Relaxed structures: P63/mmc AuSn(0001) on Fm-3m K2Te(111)

7 cells of AuSn(0001) on 4 of K2Te(111), with [41-50] along [10-1]; the film is strained by +0.3% and +0.3% in the plane and +0.1% along its normal. The learned potential PET-MAD placed the film on the substrate, for up to three pairs of terminations. DFT then relaxed up to 6 Å on each side of the interface, with the rest of the substrate held and the rest of the film rigid, and the same atoms of each slab alone.

The interface (35 Au, 32 K, 35 Sn and 16 Te atoms), relaxed in r2SCAN+rVV10:
118
Lattice="11.4991 0 0 -5.7496 9.9585 0 0 0 43.2" pbc="T T F"
K -0.001 3.322 6.537
K 5.748 3.322 6.537
K -2.876 8.302 6.537
K 2.874 8.302 6.537
Te 0 0.001 7.643
Te 5.75 0.001 7.643
Te -2.875 4.98 7.643
Te 2.875 4.98 7.643
K 2.883 1.669 8.856
K 8.633 1.669 8.856
K 0.008 6.648 8.856
K 5.758 6.648 8.856
K 0 0 11.19
K 5.75 0 11.19
K -2.875 4.979 11.19
K 2.875 4.979 11.19
Te 2.875 1.66 12.363
Te 8.624 1.66 12.363
Te 0 6.639 12.363
Te 5.75 6.639 12.363
K 0 3.32 13.537
K 5.75 3.32 13.537
K -2.875 8.299 13.537
K 2.875 8.299 13.537
K 2.875 1.66 15.884
K 8.624 1.66 15.884
K 0 6.639 15.884
K 5.75 6.639 15.884
Te 0 3.32 17.058
Te 5.75 3.32 17.058
Te -2.875 8.299 17.058
Te 2.875 8.299 17.058
K 0 0 18.231
K 5.75 0 18.231
K -2.875 4.979 18.231
K 2.875 4.979 18.231
K -0.047 3.168 20.685
K 5.767 3.378 20.686
K 2.965 8.266 20.733
K -2.864 8.393 20.686
Te 5.787 0.113 21.487
Te 2.787 4.799 21.71
Te -2.865 5.113 21.726
Te -5.695 9.863 21.692
K 0.102 6.685 21.872
K 8.671 1.454 23.014
K 2.951 1.603 23.062
K 5.574 6.438 23.158
Au -1.179 4.21 23.811
Au -0.729 8.938 23.95
Au 1.617 4.579 24.236
Au -2.524 6.739 24.21
Au 5.98 3.082 24.254
Au 2.018 8.319 24.282
Au -5.542 9.839 24.371
Sn 0.164 6.602 25.613
Sn -2.97 9.149 25.642
Sn 6.596 0.751 25.715
Sn -0.583 2.376 25.688
Sn 3.757 3.752 25.744
Sn 7.545 4.863 25.709
Sn 4.193 8.022 25.854
Au 4.155 1.286 26.934
Au 8.419 2.566 26.947
Au 1.13 4.101 26.981
Au 5.181 5.689 26.98
Au -2.255 6.851 27.066
Au -5.496 9.869 27.052
Au 1.709 8.401 27.16
Sn -1.443 4.488 28.349
Sn 9.21 0.305 28.398
Sn 5.927 3.164 28.353
Sn 2.683 6.013 28.408
Sn 6.797 7.421 28.448
Sn -0.747 8.906 28.379
Sn 1.849 1.777 28.485
Au 4.315 1.28 29.854
Au 8.422 2.703 29.854
Au 1.03 4.126 29.854
Au 5.137 5.548 29.854
Au -2.256 6.971 29.854
Au 1.851 8.393 29.854
Au -5.541 9.816 29.854
Sn 6.779 0.806 31.251
Sn -0.613 2.229 31.251
Sn 3.494 3.651 31.251
Sn 7.601 5.074 31.251
Sn 0.209 6.497 31.251
Sn 4.315 7.919 31.251
Sn -3.077 9.342 31.251
Au 4.315 1.278 32.655
Au 8.422 2.701 32.655
Au 1.03 4.124 32.655
Au 5.137 5.546 32.655
Au -2.256 6.969 32.655
Au 1.851 8.392 32.655
Au -5.541 9.814 32.655
Sn 9.245 0.331 34.081
Sn 1.853 1.754 34.081
Sn 5.96 3.177 34.081
Sn -1.432 4.599 34.081
Sn 2.675 6.022 34.081
Sn 6.781 7.445 34.081
Sn -0.611 8.867 34.081
Au 4.318 1.279 35.528
Au 8.425 2.702 35.528
Au 1.033 4.124 35.528
Au 5.139 5.547 35.528
Au -2.253 6.97 35.528
Au 1.854 8.392 35.528
Au -5.538 9.815 35.528
Sn 6.783 0.804 36.7
Sn -0.61 2.227 36.7
Sn 3.497 3.649 36.7
Sn 7.604 5.072 36.7
Sn 0.212 6.495 36.7
Sn 4.319 7.917 36.7
Sn -3.074 9.34 36.7

The strained slab of P63/mmc AuSn(0001) alone (35 Au and 35 Sn atoms), relaxed in r2SCAN+rVV10:
70
Lattice="11.4991 0 0 -5.7496 9.9585 0 0 0 25.92" pbc="T T F"
Sn -1.421 4.527 7.415
Sn 2.605 6.08 7.442
Sn 6.767 7.287 7.441
Sn -0.807 8.757 7.413
Sn 9.025 0.271 7.51
Sn 1.784 1.818 7.527
Sn 5.862 3.141 7.596
Au -0.735 2.125 8.386
Au 0.146 6.463 8.421
Au 4.333 7.908 8.368
Au -3.233 9.332 8.359
Au 6.551 0.672 8.458
Au 3.402 3.741 8.492
Au 7.664 4.969 8.465
Au 5.169 5.568 9.65
Au 4.125 1.284 9.665
Au 8.302 2.538 9.658
Au 0.86 4.064 9.662
Au -2.321 7.031 9.652
Au 1.852 8.318 9.653
Au -5.622 9.796 9.68
Sn 1.753 1.742 11.044
Sn 5.888 3.145 11.022
Sn -1.567 4.582 10.963
Sn 2.627 5.957 10.985
Sn 6.735 7.435 11.038
Sn -0.646 8.864 10.995
Sn 9.189 0.278 11.052
Au 4.31 1.26 12.465
Au 8.417 2.683 12.465
Au 1.024 4.105 12.465
Au 5.131 5.528 12.465
Au -2.261 6.951 12.465
Au 1.846 8.373 12.465
Au -5.547 9.796 12.465
Sn 6.774 0.786 13.863
Sn -0.619 2.208 13.863
Sn 3.488 3.631 13.863
Sn 7.595 5.054 13.863
Sn 0.203 6.476 13.863
Sn 4.31 7.899 13.863
Sn -3.083 9.322 13.863
Au 4.31 1.258 15.267
Au 8.416 2.681 15.267
Au 1.024 4.104 15.267
Au 5.131 5.526 15.267
Au -2.261 6.949 15.267
Au 1.845 8.371 15.267
Au -5.547 9.794 15.267
Sn 9.24 0.311 16.692
Sn 1.847 1.734 16.692
Sn 5.954 3.156 16.692
Sn -1.438 4.579 16.692
Sn 2.669 6.002 16.692
Sn 6.776 7.424 16.692
Sn -0.617 8.847 16.692
Au 4.312 1.259 18.14
Au 8.419 2.681 18.14
Au 1.027 4.104 18.14
Au 5.134 5.527 18.14
Au -2.258 6.949 18.14
Au 1.848 8.372 18.14
Au -5.544 9.794 18.14
Sn 6.777 0.784 19.311
Sn -0.615 2.206 19.311
Sn 3.492 3.629 19.311
Sn 7.598 5.052 19.311
Sn 0.206 6.474 19.311
Sn 4.313 7.897 19.311
Sn -3.079 9.32 19.311

The interface (35 Au, 32 K, 35 Sn and 16 Te atoms), relaxed in r2SCAN+rVV10:
118
Lattice="11.4991 0 0 -5.7496 9.9585 0 0 0 44.8" pbc="T T F"
K -0.001 3.322 6.891
K 5.748 3.322 6.891
K -2.876 8.302 6.891
K 2.874 8.302 6.891
Te 0 0.001 7.997
Te 5.75 0.001 7.997
Te -2.875 4.98 7.997
Te 2.875 4.98 7.997
K 2.883 1.669 9.21
K 8.633 1.669 9.21
K 0.008 6.648 9.21
K 5.758 6.648 9.21
K 0 0 11.544
K 5.75 0 11.544
K -2.875 4.979 11.544
K 2.875 4.979 11.544
Te 2.875 1.66 12.717
Te 8.624 1.66 12.717
Te 0 6.639 12.717
Te 5.75 6.639 12.717
K 0 3.32 13.891
K 5.75 3.32 13.891
K -2.875 8.299 13.891
K 2.875 8.299 13.891
K 2.875 1.66 16.238
K 8.624 1.66 16.238
K 0 6.639 16.238
K 5.75 6.639 16.238
Te 0 3.32 17.412
Te 5.75 3.32 17.412
Te -2.875 8.299 17.412
Te 2.875 8.299 17.412
K 0 0 18.585
K 5.75 0 18.585
K -2.875 4.979 18.585
K 2.875 4.979 18.585
K 0.007 3.232 20.954
K 5.749 3.314 20.953
K -2.904 8.344 20.965
K 2.938 8.278 20.971
Te 5.741 9.915 21.889
Te 2.91 4.881 22.14
Te 8.582 4.972 22.104
Te 5.808 0.076 22.161
K 0.006 6.655 22.49
K 2.738 1.544 23.124
K 8.757 1.648 23.051
K 5.775 6.682 23.067
Sn 6.441 0.704 25.423
Sn 3.457 3.909 25.441
Sn 7.685 4.938 25.424
Sn -3.191 9.141 25.532
Sn -0.527 2.236 25.552
Sn 4.079 8.064 25.574
Sn 0.139 6.453 25.724
Au 8.358 2.542 26.521
Au 4.059 1.321 26.575
Au 5.166 5.671 26.571
Au -5.599 9.793 26.725
Au 1.052 4.109 26.771
Au -2.365 6.848 26.766
Au 1.662 8.466 26.772
Sn 5.817 3.201 28.026
Sn 9.138 0.356 28.114
Sn 1.71 1.739 28.145
Sn -1.541 4.504 28.089
Sn 2.587 6.096 28.115
Sn 6.648 7.472 28.139
Sn -0.836 8.904 28.097
Au 4.2 1.349 29.502
Au 8.229 2.748 29.485
Au 5.004 5.536 29.5
Au 0.893 4.181 29.577
Au -2.397 6.99 29.574
Au 1.694 8.456 29.575
Au 5.804 9.858 29.571
Sn 6.655 0.867 30.94
Sn -0.738 2.289 30.94
Sn 3.369 3.712 30.94
Sn 7.476 5.135 30.94
Sn 0.084 6.557 30.94
Sn 4.191 7.98 30.94
Sn -3.202 9.402 30.94
Au 4.191 1.341 32.338
Au 8.297 2.764 32.338
Au 0.905 4.186 32.338
Au 5.012 5.609 32.338
Au -2.38 7.031 32.338
Au 1.727 8.454 32.338
Au -5.666 9.877 32.338
Sn 9.12 0.397 33.777
Sn 1.728 1.82 33.777
Sn 5.835 3.242 33.777
Sn -1.558 4.665 33.777
Sn 2.549 6.088 33.777
Sn 6.656 7.51 33.777
Sn -0.736 8.933 33.777
Au 4.19 1.348 35.132
Au 8.297 2.771 35.132
Au 0.904 4.193 35.132
Au 5.011 5.616 35.132
Au -2.381 7.039 35.132
Au 1.726 8.461 35.132
Au -5.666 9.884 35.132
Sn 6.655 0.861 36.77
Sn -0.737 2.284 36.77
Sn 3.37 3.706 36.77
Sn 7.477 5.129 36.77
Sn 0.085 6.551 36.77
Sn 4.191 7.974 36.77
Sn -3.201 9.397 36.77
Au 4.192 1.332 37.934
Au 8.299 2.755 37.934
Au 0.907 4.177 37.934
Au 5.014 5.6 37.934
Au -2.378 7.022 37.934
Au 1.728 8.445 37.934
Au -5.664 9.868 37.934

The strained slab of P63/mmc AuSn(0001) alone (35 Au and 35 Sn atoms), relaxed in r2SCAN+rVV10:
70
Lattice="11.4991 0 0 -5.7496 9.9585 0 0 0 25.6" pbc="T T F"
Sn 6.703 0.724 6.588
Sn -0.689 2.146 6.589
Sn 3.418 3.569 6.588
Sn 7.524 4.991 6.589
Sn 0.132 6.414 6.588
Sn 4.238 7.837 6.589
Sn -3.153 9.259 6.589
Au 4.238 1.199 7.782
Au 8.345 2.622 7.782
Au 0.953 4.044 7.782
Au 5.059 5.468 7.782
Au -2.332 6.889 7.782
Au 1.773 8.313 7.782
Au -5.618 9.735 7.782
Sn 9.125 0.272 9.162
Sn 1.732 1.695 9.163
Sn 5.839 3.118 9.162
Sn -1.553 4.54 9.163
Sn 2.553 5.963 9.162
Sn 6.66 7.386 9.163
Sn -0.732 8.809 9.163
Au 4.179 1.26 10.642
Au 8.285 2.683 10.642
Au 0.893 4.106 10.642
Au 5 5.529 10.642
Au -2.392 6.951 10.642
Au 1.715 8.374 10.642
Au 5.821 9.796 10.642
Sn 6.671 0.801 12.031
Sn -0.721 2.224 12.031
Sn 3.386 3.647 12.031
Sn 7.493 5.07 12.031
Sn 0.1 6.492 12.031
Sn 4.207 7.915 12.031
Sn -3.185 9.337 12.031
Au 4.207 1.276 13.429
Au 8.314 2.698 13.429
Au 0.922 4.121 13.429
Au 5.028 5.544 13.429
Au -2.364 6.966 13.429
Au 1.743 8.389 13.429
Au -5.649 9.812 13.429
Sn 9.136 0.332 14.867
Sn 1.744 1.754 14.867
Sn 5.851 3.177 14.867
Sn -1.541 4.6 14.867
Sn 2.566 6.022 14.867
Sn 6.672 7.445 14.867
Sn -0.72 8.868 14.867
Au 4.206 1.283 16.223
Au 8.313 2.706 16.223
Au 0.921 4.128 16.223
Au 5.028 5.551 16.223
Au -2.365 6.973 16.223
Au 1.742 8.396 16.223
Au -5.65 9.819 16.223
Sn 6.672 0.796 17.861
Sn -0.72 2.218 17.861
Sn 3.386 3.641 17.861
Sn 7.493 5.064 17.861
Sn 0.101 6.486 17.861
Sn 4.208 7.909 17.861
Sn -3.184 9.332 17.861
Au 4.209 1.267 19.025
Au 8.316 2.689 19.025
Au 0.923 4.112 19.025
Au 5.03 5.535 19.025
Au -2.362 6.957 19.025
Au 1.745 8.38 19.025
Au -5.647 9.803 19.025
